Relaxed structures: R3c LiTaO3(11-20) on P63/mmc LiO(11-20)

1 cell of LiTaO3(11-20) on 1 of LiO(11-20), with [1-10-1] along [1-100]; the film is strained by +4.7% and −4.5% in the plane and +0.5% along its normal. The learned potential PET-MAD placed the film on the substrate, for up to three pairs of terminations. DFT then relaxed up to 6 Å on each side of the interface, with the rest of the substrate held and the rest of the film rigid, and the same atoms of each slab alone.

The interface (60 Li, 92 O and 16 Ta atoms), relaxed in r2SCAN+rVV10:
168
Lattice="5.3701 0 0 0 7.5624 0 0 0 50.4" pbc="T T F"
O 1.577 1.129 6.72
Li 3.24 1.89 6.668
O 1.579 2.653 6.714
O 3.803 4.911 6.716
Li 2.137 5.669 6.669
O 3.799 6.433 6.711
Li 5.37 0.001 6.877
Li 0.002 3.781 6.879
Li 2.681 0.004 8.185
O 4.364 1.132 8.155
O 4.367 2.649 8.155
Li 2.687 3.78 8.187
O 1.013 4.912 8.153
O 1.008 6.43 8.154
Li 0.817 1.892 8.258
Li 4.557 5.673 8.256
Li 5.367 0.002 9.819
O 1.757 1.125 9.775
Li 3.542 1.89 9.757
O 1.758 2.655 9.774
Li 5.37 3.781 9.82
O 3.617 4.906 9.774
Li 1.828 5.672 9.756
O 3.615 6.437 9.774
Li 2.685 0 11.304
O 4.475 1.121 11.304
Li 0.895 1.891 11.304
O 4.475 2.66 11.304
Li 2.685 3.781 11.304
O 0.895 4.902 11.304
Li 4.475 5.672 11.304
O 0.895 6.441 11.304
Li 0 0 12.854
O 1.79 1.121 12.854
Li 3.58 1.891 12.854
O 1.79 2.66 12.854
Li 0 3.781 12.854
O 3.58 4.902 12.854
Li 1.79 5.672 12.854
O 3.58 6.441 12.854
Li 2.685 0 14.404
O 4.475 1.121 14.404
Li 0.895 1.891 14.404
O 4.475 2.66 14.404
Li 2.685 3.781 14.404
O 0.895 4.902 14.404
Li 4.475 5.672 14.404
O 0.895 6.441 14.404
Li 0 0 15.954
O 1.79 1.121 15.954
Li 3.58 1.891 15.954
O 1.79 2.66 15.954
Li 0 3.781 15.954
O 3.58 4.902 15.954
Li 1.79 5.672 15.954
O 3.58 6.441 15.954
Li 2.685 0 17.505
O 4.475 1.121 17.505
Li 0.895 1.891 17.505
O 4.475 2.66 17.505
Li 2.685 3.781 17.505
O 0.895 4.902 17.505
Li 4.475 5.672 17.505
O 0.895 6.441 17.505
O 1.77 1.111 19.026
Li 5.366 3.799 19.031
O 3.599 4.892 19.012
Li 3.569 1.868 19.057
O 1.772 2.638 19.069
Li 1.807 5.682 19.08
O 3.607 6.416 19.107
Li 5.352 7.533 19.068
Li 0.759 1.889 20.483
Li 2.727 3.862 20.524
O 4.429 1.019 20.616
O 4.404 2.55 20.631
O 0.925 4.806 20.559
Li 4.582 5.625 20.57
Li 2.573 0.204 20.663
O 0.966 6.326 20.706
O 3.56 4.885 21.919
O 1.763 1.518 21.97
Li 0.09 0.441 22.318
Li 3.549 2.131 22.318
Li 0.051 4.104 22.289
Li 2.014 5.938 22.423
O 1.907 0.324 22.838
O 3.679 3.896 23
O 4.433 1.135 23.739
O 1.091 4.802 23.68
O 3.203 6.22 24.26
Ta 2.962 0.484 24.683
Ta 2.58 4.325 24.709
Li 5.274 5.878 24.768
Li 0.401 1.887 24.885
O 2.312 2.402 24.87
O 1.07 0.021 25.658
O 4.278 4.581 25.829
O 3.731 0.284 26.422
O 1.676 4.692 26.392
O 0.062 2.295 26.749
Ta 0.175 0.321 27.335
Ta 0.074 4.094 27.338
Li 3.114 5.792 27.362
Li 3.175 1.96 27.548
O 5.298 6.088 27.925
O 3.729 3.736 28.329
O 1.662 0.936 28.391
O 4.339 0.895 28.925
O 1.03 3.822 29.021
O 2.671 6.069 29.306
Ta 2.796 0.285 29.931
Li 0.435 1.994 29.934
Ta 2.795 4.067 29.974
Li 0.435 5.775 29.971
O 2.67 2.288 30.597
O 1.03 7.558 30.874
O 4.339 4.704 30.967
O 1.653 4.704 31.507
O 3.714 7.556 31.599
O 5.356 2.288 31.876
Ta 0.11 0.285 32.544
Li 3.12 1.994 32.541
Ta 0.11 4.066 32.501
Li 3.12 5.776 32.504
O 5.355 6.069 33.167
O 3.715 3.776 33.444
O 1.654 0.922 33.537
O 4.338 0.923 34.077
O 1.029 3.775 34.17
O 2.671 6.069 34.446
Ta 2.796 0.285 35.071
Li 0.435 1.994 35.074
Ta 2.795 4.067 35.114
Li 0.435 5.775 35.111
O 2.67 2.288 35.738
O 1.03 7.558 36.014
O 4.339 4.704 36.107
O 1.653 4.704 36.648
O 3.714 7.556 36.74
O 5.356 2.288 37.017
Ta 0.11 4.066 37.642
Li 3.12 5.776 37.644
Ta 0.11 0.285 37.684
Li 3.12 1.994 37.681
O 5.355 6.069 38.308
O 3.733 3.812 38.609
O 1.649 0.882 38.697
O 4.361 0.957 39.224
O 1.051 3.718 39.29
O 2.651 6.082 39.673
Li 0.547 1.927 40.029
Li 0.476 5.869 40.226
Ta 2.923 0.305 40.301
Ta 2.704 4.083 40.284
O 2.712 2.281 40.911
O 4.427 4.668 41.148
O 1.049 0.163 41.151
O 1.644 4.639 41.801
O 3.816 7.533 41.915
O 5.148 2.354 42.85
Ta 5.148 4.335 42.82
Ta 0.379 0.415 42.864
Li 3.075 2.164 42.919
Li 2.476 5.857 43.153
O 0.372 6.138 43.5
O 1.885 0.88 43.708
O 3.616 4.43 43.755

The strained slab of R3c LiTaO3(11-20) alone (16 Li, 48 O and 16 Ta atoms), relaxed in r2SCAN+rVV10:
80
Lattice="5.3701 0 0 0 7.5624 0 0 0 33.6" pbc="T T F"
O 4.574 0.838 6.892
O 0.904 4.391 6.874
O 3.028 6.124 7.102
Li 5.153 5.856 7.426
Ta 3.06 0.408 7.74
Li 0.372 2.174 7.651
O 2.472 2.343 7.747
Ta 2.451 4.328 7.789
O 1.141 7.525 8.698
O 4.307 4.638 8.814
O 3.737 0.149 9.449
O 1.736 4.649 9.466
O 0.025 2.275 9.693
Ta 0.234 0.299 10.305
Ta 0.017 4.076 10.324
Li 3.158 5.857 10.372
Li 3.224 1.926 10.583
O 5.329 6.073 10.933
O 3.734 3.708 11.322
O 1.674 0.953 11.383
O 4.333 0.875 11.911
O 1.038 3.81 12.001
O 2.666 6.062 12.299
Ta 2.791 0.278 12.924
Li 0.431 1.987 12.927
Ta 2.791 4.059 12.967
Li 0.431 5.768 12.964
O 2.665 2.281 13.591
O 1.025 7.55 13.867
O 4.334 4.696 13.96
O 1.648 4.697 14.5
O 3.709 7.548 14.593
O 5.351 2.281 14.869
Ta 0.105 0.278 15.537
Li 3.116 1.987 15.534
Ta 0.106 4.059 15.494
Li 3.116 5.768 15.497
O 5.35 6.062 16.161
O 3.71 3.769 16.438
O 1.649 0.915 16.53
O 4.333 0.916 17.07
O 1.024 3.767 17.163
O 2.666 6.062 17.439
Ta 2.791 0.278 18.065
Li 0.431 1.987 18.067
Ta 2.791 4.059 18.107
Li 0.431 5.768 18.105
O 2.665 2.281 18.731
O 1.025 7.55 19.008
O 4.334 4.696 19.101
O 1.648 4.697 19.641
O 3.709 7.548 19.733
O 5.351 2.281 20.01
Ta 0.106 4.059 20.635
Li 3.116 5.768 20.638
Ta 0.105 0.278 20.678
Li 3.116 1.987 20.675
O 5.35 6.062 21.301
O 3.728 3.805 21.602
O 1.644 0.875 21.69
O 4.356 0.949 22.218
O 1.047 3.711 22.283
O 2.646 6.074 22.666
Li 0.542 1.919 23.023
Li 0.471 5.862 23.219
Ta 2.918 0.298 23.294
Ta 2.699 4.076 23.278
O 2.707 2.274 23.904
O 1.044 0.156 24.144
O 4.422 4.66 24.141
O 1.639 4.632 24.794
O 3.811 7.526 24.908
O 5.143 2.347 25.843
Ta 5.144 4.327 25.814
Ta 0.374 0.407 25.858
Li 3.07 2.156 25.913
Li 2.472 5.849 26.146
O 0.367 6.131 26.493
O 1.88 0.873 26.701
O 3.611 4.423 26.749

The interface (60 Li, 92 O and 16 Ta atoms), relaxed in r2SCAN+rVV10:
168
Lattice="5.3701 0 0 0 7.5624 0 0 0 50.4" pbc="T T F"
Li 3.24 1.89 6.734
Li 2.137 5.669 6.735
O 1.577 1.129 6.785
O 1.579 2.653 6.78
O 3.803 4.911 6.782
O 3.799 6.433 6.776
Li 5.37 0.001 6.942
Li 0.002 3.781 6.945
O 4.364 1.132 8.22
O 4.367 2.649 8.221
O 1.013 4.912 8.219
O 1.008 6.43 8.22
Li 2.681 0.004 8.25
Li 0.817 1.892 8.323
Li 2.687 3.78 8.252
Li 4.557 5.673 8.322
O 1.757 1.125 9.841
Li 3.542 1.89 9.822
O 1.758 2.655 9.839
O 3.617 4.906 9.839
Li 1.828 5.672 9.822
O 3.615 6.437 9.839
Li 5.367 0.002 9.885
Li 5.37 3.781 9.885
Li 2.685 0 11.369
O 4.475 1.121 11.369
Li 0.895 1.891 11.369
O 4.475 2.66 11.369
Li 2.685 3.781 11.369
O 0.895 4.902 11.369
Li 4.475 5.672 11.369
O 0.895 6.441 11.369
Li 0 0 12.919
O 1.79 1.121 12.919
Li 3.58 1.891 12.919
O 1.79 2.66 12.919
Li 0 3.781 12.919
O 3.58 4.902 12.919
Li 1.79 5.672 12.919
O 3.58 6.441 12.919
Li 2.685 0 14.47
O 4.475 1.121 14.47
Li 0.895 1.891 14.47
O 4.475 2.66 14.47
Li 2.685 3.781 14.47
O 0.895 4.902 14.47
Li 4.475 5.672 14.47
O 0.895 6.441 14.47
Li 0 0 16.02
O 1.79 1.121 16.02
Li 3.58 1.891 16.02
O 1.79 2.66 16.02
Li 0 3.781 16.02
O 3.58 4.902 16.02
Li 1.79 5.672 16.02
O 3.58 6.441 16.02
Li 2.685 0 17.57
O 4.475 1.121 17.57
Li 0.895 1.891 17.57
O 4.475 2.66 17.57
Li 2.685 3.781 17.57
O 0.895 4.902 17.57
Li 4.475 5.672 17.57
O 0.895 6.441 17.57
O 1.766 1.13 19.058
Li 3.556 1.904 19.056
O 1.772 2.654 19.093
Li 1.821 5.66 19.144
Li 5.35 7.549 19.14
Li 5.363 3.78 19.156
O 3.639 4.901 19.227
O 3.627 6.423 19.226
Li 2.594 0.105 20.539
O 4.403 1.115 20.53
Li 0.812 1.875 20.615
O 4.422 2.643 20.628
Li 2.603 3.669 20.635
O 0.989 6.447 20.715
O 1.026 4.922 20.751
Li 4.61 5.593 20.872
Li 3.372 1.77 21.996
O 1.713 1.13 22.058
O 1.752 2.649 22.162
Li 1.992 5.72 22.266
Li 0.132 0.078 22.356
Li 5.308 3.188 22.479
O 3.842 4.969 22.658
O 3.763 6.453 22.861
O 4.522 1.497 23.257
O 0.985 6.23 23.667
Li 1.997 3.464 24.296
O 0.015 3.654 24.378
Ta 4.86 5.531 24.482
Li 2.33 7.326 24.6
Ta 5.044 1.692 24.977
O 1.55 1.743 25.3
O 4.617 7.416 25.356
O 3.076 4.989 25.456
O 0.376 5.294 26.289
O 3.906 2.294 26.369
O 2.235 7.306 26.676
Ta 2.145 5.387 27.099
Ta 2.233 1.595 27.248
Li 4.726 3.86 27.214
Li 5.052 6.952 27.224
O 2.006 3.5 27.714
O 0.502 1.176 28.113
O 3.772 5.772 28.195
O 1.108 5.891 28.793
O 3.187 1.222 28.859
O 4.817 3.492 29.135
Ta 4.942 1.489 29.803
Li 2.582 3.198 29.8
Ta 4.942 5.27 29.76
Li 2.582 6.979 29.763
O 4.816 7.273 30.427
O 3.176 4.98 30.703
O 1.115 2.126 30.796
O 3.8 2.127 31.336
O 0.491 4.978 31.429
O 2.132 7.273 31.705
Ta 2.257 1.489 32.331
Li 5.267 3.198 32.333
Ta 2.257 5.27 32.373
Li 5.267 6.979 32.37
O 2.131 3.492 32.997
O 0.491 1.199 33.274
O 3.8 5.907 33.367
O 1.115 5.908 33.907
O 3.176 1.197 33.999
O 4.817 3.492 34.276
Ta 4.942 1.489 34.944
Li 2.582 3.198 34.941
Ta 4.942 5.27 34.901
Li 2.582 6.979 34.904
O 4.816 7.273 35.567
O 3.176 4.98 35.844
O 1.115 2.126 35.937
O 3.8 2.127 36.477
O 0.491 4.978 36.569
O 2.132 7.273 36.846
Ta 2.257 1.489 37.471
Li 5.267 3.198 37.474
Ta 2.257 5.27 37.514
Li 5.267 6.979 37.511
O 2.131 3.492 38.138
O 0.485 1.198 38.43
O 3.783 5.875 38.518
O 3.168 1.172 39.11
O 1.11 5.956 39.06
O 4.897 3.506 39.461
Li 2.704 6.944 39.862
Ta 4.97 1.484 40.095
Li 2.478 3.158 40.09
Ta 5.003 5.293 40.097
O 4.692 7.271 40.746
O 3.121 5.103 41.002
O 1.042 1.889 41.245
O 3.674 2.31 41.421
O 0.489 4.926 41.722
Li 0.008 3.229 42.536
Ta 2.389 5.313 42.702
Ta 2.574 1.607 42.78
O 1.808 7.235 42.786
Li 5.037 7.093 42.97
O 1.99 3.376 43.356
O 3.904 5.561 43.598
O 4.042 1.136 43.689

The strained slab of R3c LiTaO3(11-20) alone (16 Li, 48 O and 16 Ta atoms), relaxed in r2SCAN+rVV10:
80
Lattice="5.3701 0 0 0 7.5624 0 0 0 33.6" pbc="T T F"
O 1.345 1.163 6.733
O 1.214 5.548 6.83
O 4.658 3.384 7.072
Li 2.324 7.103 7.431
O 4.505 7.241 7.649
Ta 5.25 1.616 7.651
Ta 5.068 5.317 7.726
Li 2.696 3.255 7.86
O 3.178 4.934 8.711
O 0.968 2.312 9.018
O 3.714 1.888 9.172
O 0.434 5.105 9.425
O 1.999 7.278 9.687
Ta 2.275 1.496 10.334
Li 5.155 3.183 10.342
Ta 2.309 5.307 10.332
Li 5.368 6.965 10.572
O 2.205 3.514 10.966
O 0.485 1.173 11.332
O 3.79 5.964 11.373
O 1.094 5.885 11.913
O 3.171 1.216 11.996
O 4.813 3.502 12.296
Ta 4.938 5.28 12.921
Li 2.578 6.99 12.924
Ta 4.938 1.5 12.964
Li 2.578 3.208 12.961
O 4.812 7.284 13.588
O 3.172 4.991 13.865
O 1.111 2.136 13.958
O 3.796 2.138 14.498
O 0.487 4.989 14.59
O 2.128 7.284 14.867
Ta 2.253 1.499 15.492
Li 5.263 3.208 15.495
Ta 2.253 5.281 15.535
Li 5.263 6.99 15.532
O 2.127 3.502 16.158
O 0.487 1.209 16.435
O 3.796 5.918 16.528
O 1.11 5.919 17.068
O 3.172 1.208 17.16
O 4.813 3.502 17.437
Ta 4.938 1.5 18.105
Li 2.578 3.208 18.102
Ta 4.938 5.28 18.062
Li 2.578 6.99 18.065
O 4.812 7.284 18.729
O 3.172 4.991 19.005
O 1.111 2.137 19.098
O 3.796 2.138 19.638
O 0.487 4.989 19.731
O 2.128 7.284 20.007
Ta 2.253 1.499 20.632
Li 5.263 3.208 20.635
Ta 2.253 5.281 20.675
Li 5.263 6.99 20.672
O 2.127 3.502 21.299
O 0.481 1.209 21.592
O 3.779 5.886 21.679
O 1.106 5.967 22.222
O 3.163 1.182 22.271
O 4.893 3.516 22.622
Li 2.7 6.955 23.023
Ta 4.966 1.494 23.256
Li 2.474 3.168 23.251
Ta 4.998 5.304 23.258
O 4.687 7.281 23.907
O 3.117 5.113 24.164
O 1.038 1.899 24.406
O 3.67 2.32 24.582
O 0.484 4.937 24.884
Li 0.003 3.24 25.698
Ta 2.57 1.617 25.942
Ta 2.384 5.324 25.864
O 1.804 7.245 25.947
Li 5.033 7.103 26.131
O 1.985 3.386 26.517
O 3.899 5.572 26.759
O 4.038 1.147 26.851
